Relaxed surfaces of LiGaTe2 (I-42d)

Miller indices refer to the conventional cell with roughly a = 6.4 Å, c = 11.9 Å. A slab's termination, or an adsorbate's site, needn't be the most stable one. Unless it was free, the lattice is the bulk crystal's, which may come from another functional.

A (211) slab (8 Ga, 8 Li and 16 Te atoms), relaxed in r2SCAN with the first 14 atoms held:
32
Lattice="7.4343 0 0 -0.7705 11.6621 0 0 0 26.2921" pbc="T T F"
Te 5.922 3.234 10.845
Ga 6.664 9.919 11.288
Te 4.169 10.657 11.683
Li 5.682 5.741 11.982
Te 3.092 6.595 12.425
Li 4.699 1.563 12.675
Te 2.109 2.477 12.973
Ga 2.947 9.047 13.368
Te 0.452 9.846 13.617
Ga 1.964 4.869 14.061
Te 6.904 5.607 14.456
Li 0.982 0.691 14.754
Te 5.827 1.545 15.197
Li 6.664 8.175 15.447
Te 4.918 1.098 7.08
Li 0.088 1.558 7.723
Ga 4.368 2.758 8.828
Te 2.043 3.938 8.767
Li 3.188 11.087 9.156
Te 0.443 11.634 9.648
Te 6.56 7.659 10.047
Li 1.482 6.449 10.216
Ga 1.006 2.375 10.626
Ga 5.304 3.964 15.564
Te 4.11 9.164 15.683
Te 3.043 4.72 16.461
Ga 3.776 11.492 16.911
Te 2.129 0.697 17.33
Li 2.727 7.473 17.279
Te 0.202 7.93 18.037
Ga -0.13 10.391 18.101
Te 5.128 11.363 19.088
